Relaxed structures: F-43m InP(111)B on P63/mmc MoS2(0001)

4 cells of InP(111)B on 7 of MoS2(0001), with [1-10] along [5-4-10]; the film is strained by +0.9% and +0.9% in the plane and −0.5% along its normal. The learned potential PET-MAD placed the film on the substrate, for up to three pairs of terminations. DFT then relaxed up to 6 Å on each side of the interface, with the rest of the substrate held and the rest of the film rigid, and the same atoms of each slab alone.

The interface (28 In, 28 Mo, 28 P and 56 S atoms), relaxed in r2SCAN+rVV10:
140
Lattice="-1.5874 8.2483 0 -6.3495 -5.4989 0 0 0 60.48" pbc="T T F"
S -6.351 -1.832 7.314
S -3.176 -1.832 7.314
S -4.763 0.918 7.314
S -1.589 0.918 7.314
S -6.351 3.667 7.314
S -3.176 3.667 7.314
S -1.589 6.417 7.314
Mo -6.352 -3.666 8.869
Mo -4.764 -0.916 8.869
Mo -1.59 -0.916 8.869
Mo -6.352 1.833 8.869
Mo -3.177 1.833 8.869
Mo -4.764 4.583 8.869
Mo -1.59 4.583 8.869
S -6.352 -1.831 10.425
S -3.177 -1.831 10.425
S -4.764 0.918 10.425
S -1.589 0.918 10.425
S -6.352 3.668 10.425
S -3.177 3.668 10.425
S -1.589 6.417 10.425
S -6.349 -3.666 13.475
S -4.762 -0.916 13.475
S -1.587 -0.916 13.475
S -6.349 1.833 13.475
S -3.175 1.833 13.475
S -4.762 4.582 13.475
S -1.587 4.582 13.475
Mo -6.349 -1.833 15.03
Mo -3.175 -1.833 15.03
Mo -4.762 0.916 15.03
Mo -1.587 0.916 15.03
Mo -6.349 3.666 15.03
Mo -3.175 3.666 15.03
Mo -1.587 6.415 15.03
S -6.349 -3.666 16.586
S -4.762 -0.916 16.586
S -1.587 -0.916 16.586
S -6.349 1.833 16.586
S -3.175 1.833 16.586
S -4.762 4.582 16.586
S -1.587 4.582 16.586
S -6.349 -1.833 19.676
S -3.175 -1.833 19.676
S -4.762 0.916 19.676
S -1.587 0.916 19.676
S -6.349 3.666 19.676
S -3.175 3.666 19.676
S -1.587 6.415 19.676
Mo -6.349 -3.666 21.232
Mo -4.762 -0.916 21.232
Mo -1.587 -0.916 21.232
Mo -6.349 1.833 21.232
Mo -3.175 1.833 21.232
Mo -4.762 4.582 21.232
Mo -1.587 4.582 21.232
S -6.349 -1.833 22.787
S -3.175 -1.833 22.787
S -4.762 0.916 22.787
S -1.587 0.916 22.787
S -6.349 3.666 22.787
S -3.175 3.666 22.787
S -1.587 6.415 22.787
S -6.345 -3.665 25.862
S -4.749 -0.913 25.854
S -1.586 -0.922 25.859
S -6.346 1.825 25.854
S -3.176 1.84 25.854
S -4.749 4.583 25.859
S -1.587 4.59 25.859
Mo -6.343 -1.807 27.405
Mo -3.169 -1.836 27.421
Mo -4.757 0.917 27.411
Mo -1.606 0.905 27.405
Mo -6.323 3.652 27.405
Mo -3.167 3.668 27.421
Mo -1.585 6.417 27.421
S -6.344 -3.665 28.9
S -4.753 -0.909 28.974
S -1.587 -0.914 28.982
S -6.341 1.828 28.974
S -3.177 1.834 28.974
S -4.756 4.579 28.983
S -1.579 4.587 28.983
In -6.335 -3.68 31.514
P -3.151 5.512 32.464
P -5.595 -1.519 32.717
P -2.217 1.403 32.737
P -6.414 2.871 32.735
In -4.745 0.91 33.212
In -3.769 -3.161 33.649
In -1.691 3.807 33.649
In -0.826 -0.624 33.656
P -4.738 0.93 35.909
P -3.936 -3.189 36.17
P -0.771 -0.45 36.176
P -1.568 3.688 36.17
In -6.325 -3.65 36.93
In -3.15 -0.9 36.93
In -7.119 0.474 36.93
In -3.944 3.224 36.93
P -6.325 -3.65 39.482
P -3.151 -0.9 39.482
P -7.119 0.474 39.482
P -3.944 3.224 39.482
In -5.531 -1.359 40.31
In -2.356 1.391 40.31
In -6.325 2.765 40.31
In -3.15 5.515 40.31
P -5.532 -1.359 42.862
P -2.357 1.391 42.862
P -6.325 2.766 42.862
P -3.151 5.515 42.862
In -3.944 -3.192 43.691
In -0.769 -0.442 43.691
In -4.737 0.932 43.691
In -1.563 3.682 43.691
P -3.944 -3.192 46.242
P -0.77 -0.442 46.242
P -4.738 0.933 46.242
P -1.563 3.682 46.242
In -6.325 -3.65 47.071
In -3.15 -0.9 47.071
In -7.119 0.474 47.071
In -3.944 3.224 47.071
P -6.328 -3.647 49.614
P -3.148 -0.901 49.629
P -7.119 0.467 49.615
P -3.933 3.226 49.615
In -6.321 2.765 50.398
In -5.547 -1.364 50.48
In -2.348 1.407 50.479
In -3.135 5.503 50.481
P -6.322 2.764 53.009
P -5.794 -1.412 53.07
P -2.269 1.647 53.068
P -2.968 5.311 53.071
In -3.883 -3.025 53.179
In -0.941 -0.473 53.177
In -4.622 0.797 53.178

The strained slab of F-43m InP(111)B alone (28 In and 28 P atoms), relaxed in r2SCAN+rVV10:
56
Lattice="-1.5874 8.2483 0 -6.3495 -5.4989 0 0 0 35.84" pbc="T T F"
In -6.333 -3.675 7.067
P -3.153 5.509 8.071
P -5.585 -1.514 8.332
P -2.225 1.409 8.342
P -6.418 2.861 8.342
In -4.745 0.913 8.823
In -3.764 -3.169 9.24
In -0.834 -0.627 9.245
In -1.691 3.812 9.239
P -4.741 0.92 11.518
P -3.943 -3.201 11.764
P -0.772 -0.455 11.77
P -1.567 3.674 11.764
In -6.327 -3.66 12.526
In -3.152 -0.911 12.526
In -7.121 0.464 12.526
In -3.946 3.213 12.526
P -6.328 -3.66 15.077
P -3.153 -0.911 15.077
P -7.121 0.464 15.077
P -3.947 3.213 15.077
In -5.533 -1.369 15.906
In -2.359 1.38 15.906
In -6.327 2.755 15.906
In -3.152 5.504 15.906
P -5.534 -1.369 18.458
P -2.359 1.38 18.458
P -6.328 2.755 18.458
P -3.153 5.505 18.458
In -3.946 -3.202 19.286
In -0.771 -0.453 19.286
In -4.74 0.922 19.286
In -1.565 3.671 19.286
P -3.947 -3.202 21.838
P -0.772 -0.453 21.838
P -4.74 0.922 21.838
P -1.566 3.672 21.838
In -6.327 -3.66 22.667
In -3.152 -0.911 22.667
In -7.121 0.464 22.667
In -3.946 3.213 22.667
P -6.33 -3.658 25.21
P -3.151 -0.912 25.225
P -7.121 0.456 25.211
P -3.936 3.216 25.21
In -6.323 2.755 25.994
In -5.55 -1.375 26.076
In -2.35 1.396 26.074
In -3.138 5.492 26.077
P -6.324 2.754 28.605
P -5.796 -1.423 28.666
P -2.271 1.636 28.663
P -2.971 5.301 28.666
In -3.885 -3.036 28.775
In -0.943 -0.483 28.773
In -4.624 0.786 28.773

The interface (28 In, 28 Mo, 28 P and 56 S atoms), relaxed in r2SCAN+rVV10:
140
Lattice="-1.5874 8.2483 0 -6.3495 -5.4989 0 0 0 60.48" pbc="T T F"
S -6.351 -1.832 6.752
S -3.176 -1.832 6.752
S -4.763 0.918 6.752
S -1.589 0.918 6.752
S -6.351 3.667 6.752
S -3.176 3.667 6.752
S -1.589 6.417 6.752
Mo -6.352 -3.666 8.307
Mo -4.764 -0.916 8.307
Mo -1.59 -0.916 8.307
Mo -6.352 1.833 8.307
Mo -3.177 1.833 8.307
Mo -4.764 4.583 8.307
Mo -1.59 4.583 8.307
S -6.352 -1.831 9.863
S -3.177 -1.831 9.863
S -4.764 0.918 9.863
S -1.589 0.918 9.863
S -6.352 3.668 9.863
S -3.177 3.668 9.863
S -1.589 6.417 9.863
S -6.349 -3.666 12.913
S -4.762 -0.916 12.913
S -1.587 -0.916 12.913
S -6.349 1.833 12.913
S -3.175 1.833 12.913
S -4.762 4.582 12.913
S -1.587 4.582 12.913
Mo -6.349 -1.833 14.469
Mo -3.175 -1.833 14.469
Mo -4.762 0.916 14.469
Mo -1.587 0.916 14.469
Mo -6.349 3.666 14.469
Mo -3.175 3.666 14.469
Mo -1.587 6.415 14.469
S -6.349 -3.666 16.024
S -4.762 -0.916 16.024
S -1.587 -0.916 16.024
S -6.349 1.833 16.024
S -3.175 1.833 16.024
S -4.762 4.582 16.024
S -1.587 4.582 16.024
S -6.349 -1.833 19.114
S -3.175 -1.833 19.114
S -4.762 0.916 19.114
S -1.587 0.916 19.114
S -6.349 3.666 19.114
S -3.175 3.666 19.114
S -1.587 6.415 19.114
Mo -6.349 -3.666 20.67
Mo -4.762 -0.916 20.67
Mo -1.587 -0.916 20.67
Mo -6.349 1.833 20.67
Mo -3.175 1.833 20.67
Mo -4.762 4.582 20.67
Mo -1.587 4.582 20.67
S -6.349 -1.833 22.226
S -3.175 -1.833 22.226
S -4.762 0.916 22.226
S -1.587 0.916 22.226
S -6.349 3.666 22.226
S -3.175 3.666 22.226
S -1.587 6.415 22.226
S -6.321 -3.661 25.263
S -4.732 -0.903 25.262
S -1.58 -0.897 25.273
S -6.322 1.856 25.264
S -3.148 1.858 25.274
S -4.734 4.605 25.308
S -1.573 4.596 25.257
Mo -6.329 -1.819 26.805
Mo -3.162 -1.808 26.85
Mo -4.742 0.929 26.819
Mo -1.561 0.937 26.829
Mo -6.325 3.674 26.834
Mo -3.139 3.686 26.843
Mo -1.563 6.434 26.805
S -6.319 -3.645 28.367
S -4.762 -0.894 28.374
S -1.556 -0.897 28.375
S -6.326 1.835 28.39
S -3.152 1.841 28.373
S -1.548 4.612 28.366
S -4.744 4.603 28.461
P -4.978 4.734 30.678
P -4.208 0.539 30.915
P -1.095 3.105 30.892
In -2.38 -1.135 31.583
In -3.467 2.832 31.75
In -6.475 -4.59 31.755
In -6.179 -0.548 31.964
P -5.78 -4.211 34.232
P -2.623 -1.454 34.189
P -3.431 2.721 34.309
P -6.604 -0.058 34.384
In -4.982 -1.924 35.116
In -1.832 0.839 35.104
In -5.79 2.245 35.131
In -2.658 4.995 35.132
P -5.005 -1.883 37.675
P -1.83 0.866 37.675
P -5.798 2.241 37.675
P -2.623 4.99 37.675
In -4.21 0.408 38.504
In -1.036 3.157 38.504
In -5.004 4.532 38.504
In -1.829 7.281 38.504
P -4.211 0.408 41.055
P -1.036 3.157 41.055
P -5.005 4.532 41.055
P -1.83 7.282 41.055
In -5.798 -4.175 41.884
In -2.623 -1.425 41.884
In -6.591 -0.05 41.884
In -3.417 2.699 41.884
P -5.798 -4.175 44.436
P -2.623 -1.425 44.436
P -6.592 -0.05 44.436
P -3.417 2.699 44.436
In -5.004 -1.883 45.264
In -1.829 0.866 45.264
In -5.798 2.241 45.264
In -2.623 4.99 45.264
P -5.005 -1.883 47.816
P -1.83 0.866 47.816
P -5.798 2.241 47.816
P -2.623 4.99 47.816
In -4.212 0.408 48.552
In -1.036 3.159 48.554
In -1.828 7.28 48.55
In -5.004 4.534 48.896
P -4.203 0.411 51.084
P -1.041 3.155 51.081
P -1.836 7.289 51.082
In -6.592 -0.047 51.35
P -5.006 4.532 51.661
In -6.041 -4.218 52.226
In -2.546 -1.197 52.225
In -3.259 2.518 52.229
P -1.833 0.866 53.787

The strained slab of F-43m InP(111)B alone (28 In and 28 P atoms), relaxed in r2SCAN+rVV10:
56
Lattice="-1.5874 8.2483 0 -6.3495 -5.4989 0 0 0 38.4" pbc="T T F"
P -4.156 0.47 7.66
P -1.074 3.13 7.66
P -4.932 4.467 7.662
In -5.606 -3.716 8.739
In -3.082 -1.528 8.732
In -6.236 -0.437 8.732
In -3.386 2.692 8.732
P -5.777 -4.221 11.244
P -2.553 -1.426 11.238
P -6.582 -0.031 11.239
P -3.383 2.692 11.287
In -4.971 -1.894 12.075
In -1.812 0.873 12.081
In -5.742 2.234 12.082
In -2.596 4.962 12.082
P -4.965 -1.894 14.635
P -1.791 0.856 14.635
P -5.759 2.23 14.635
P -2.584 4.98 14.635
In -4.171 0.397 15.464
In -0.996 3.147 15.464
In -4.965 4.521 15.464
In -1.79 7.271 15.464
P -4.172 0.397 18.015
P -0.997 3.147 18.015
P -4.965 4.522 18.015
P -1.791 7.271 18.015
In -5.758 -4.185 18.844
In -2.584 -1.436 18.844
In -6.552 -0.061 18.844
In -3.377 2.688 18.844
P -5.759 -4.185 21.396
P -2.584 -1.436 21.396
P -6.553 -0.061 21.396
P -3.378 2.688 21.396
In -4.965 -1.894 22.224
In -1.79 0.855 22.224
In -5.758 2.23 22.224
In -2.584 4.98 22.224
P -4.965 -1.894 24.776
P -1.791 0.856 24.776
P -5.759 2.23 24.776
P -2.584 4.98 24.776
In -4.173 0.398 25.512
In -0.996 3.148 25.514
In -1.789 7.269 25.51
In -4.965 4.523 25.856
P -4.164 0.401 28.044
P -1.002 3.144 28.041
P -1.797 7.278 28.041
In -6.553 -0.058 28.31
P -4.967 4.521 28.621
In -6.002 -4.228 29.186
In -2.506 -1.207 29.185
In -3.22 2.507 29.189
P -1.794 0.856 30.747
